Relaxed structures: Lu3O4Br

In Lu3O4Br, every Lu atom was replaced by Sc, Y or Nd. Each began in the structure of Lu3O4Br, and the atoms and the lattice relaxed within its symmetry.

Lu3O4Br (P4/mmm), relaxed in HSE06 (VASP):
{"group": "P4/mmm", "cell": {"a": 3.852, "c": 8.953}, "sites": [["Br", "1b", 0, 0, 0.5], ["Lu", "1a", 0, 0, 0], ["Lu", "2h", 0.5, 0.5, 0.2501], ["O", "4i", 0, 0.5, 0.1514]]}

Lu3O4Br (P4/mmm), relaxed in LDA (GPAW):
{"group": "P4/mmm", "cell": {"a": 3.766, "c": 8.609}, "sites": [["Br", "1b", 0, 0, 0.5], ["Lu", "1a", 0, 0, 0], ["Lu", "2h", 0.5, 0.5, 0.2586], ["O", "4i", 0, 0.5, 0.1542]]}

Lu3O4Br (P4/mmm), relaxed in BLYP (SIESTA):
{"group": "P4/mmm", "cell": {"a": 3.91, "c": 9.227}, "sites": [["Br", "1b", 0, 0, 0.5], ["Lu", "1a", 0, 0, 0], ["Lu", "2h", 0.5, 0.5, 0.2472], ["O", "4i", 0, 0.5, 0.1496]]}

Sc3O4Br (P4/mmm), unstable to distortion according to a learned potential, relaxed in PBEsol (VASP):
{"group": "P4/mmm", "cell": {"a": 3.661, "c": 8.438}, "sites": [["Br", "1b", 0, 0, 0.5], ["O", "4i", 0, 0.5, 0.1518], ["Sc", "1a", 0, 0, 0], ["Sc", "2h", 0.5, 0.5, 0.2477]]}

Sc3O4Br (P4/mmm), unstable to distortion according to a learned potential, relaxed in r2SCAN (VASP):
{"group": "P4/mmm", "cell": {"a": 3.688, "c": 8.534}, "sites": [["Br", "1b", 0, 0, 0.5], ["O", "4i", 0, 0.5, 0.1512], ["Sc", "1a", 0, 0, 0], ["Sc", "2h", 0.5, 0.5, 0.2456]]}

Y3O4Br (P4/mmm), unstable to distortion according to a learned potential, relaxed in PBEsol (VASP):
{"group": "P4/mmm", "cell": {"a": 3.875, "c": 8.916}, "sites": [["Br", "1b", 0, 0, 0.5], ["O", "4i", 0, 0.5, 0.1531], ["Y", "1a", 0, 0, 0], ["Y", "2h", 0.5, 0.5, 0.2554]]}

Y3O4Br (P4/mmm), unstable to distortion according to a learned potential, relaxed in LDA (GPAW):
{"group": "P4/mmm", "cell": {"a": 3.823, "c": 8.746}, "sites": [["Br", "1b", 0, 0, 0.5], ["O", "4i", 0, 0.5, 0.1543], ["Y", "1a", 0, 0, 0], ["Y", "2h", 0.5, 0.5, 0.2584]]}

Y3O4Br (P4/mmm), unstable to distortion according to a learned potential, relaxed in BLYP (SIESTA):
{"group": "P4/mmm", "cell": {"a": 3.979, "c": 9.363}, "sites": [["Br", "1b", 0, 0, 0.5], ["O", "4i", 0, 0.5, 0.15], ["Y", "1a", 0, 0, 0], ["Y", "2h", 0.5, 0.5, 0.2475]]}

Sc3O4Br (P4/mmm), held on the lattice of Lu3O4Br, relaxed in HSE06 (VASP):
{"group": "P4/mmm", "cell": {"a": 3.852, "c": 8.951}, "sites": [["Br", "1b", 0, 0, 0.5], ["O", "4i", 0, 0.5, 0.1447], ["Sc", "1a", 0, 0, 0], ["Sc", "2h", 0.5, 0.5, 0.2255]]}

Sc3O4Br (P4/mmm), held on the lattice of Lu3O4Br, relaxed in PBEsol (VASP):
{"group": "P4/mmm", "cell": {"a": 3.814, "c": 8.781}, "sites": [["Br", "1b", 0, 0, 0.5], ["O", "4i", 0, 0.5, 0.1466], ["Sc", "1a", 0, 0, 0], ["Sc", "2h", 0.5, 0.5, 0.2313]]}

Sc3O4Br (P4/mmm), held on the lattice of Lu3O4Br, relaxed in r2SCAN (VASP):
{"group": "P4/mmm", "cell": {"a": 3.841, "c": 8.868}, "sites": [["Br", "1b", 0, 0, 0.5], ["O", "4i", 0, 0.5, 0.1463], ["Sc", "1a", 0, 0, 0], ["Sc", "2h", 0.5, 0.5, 0.23]]}
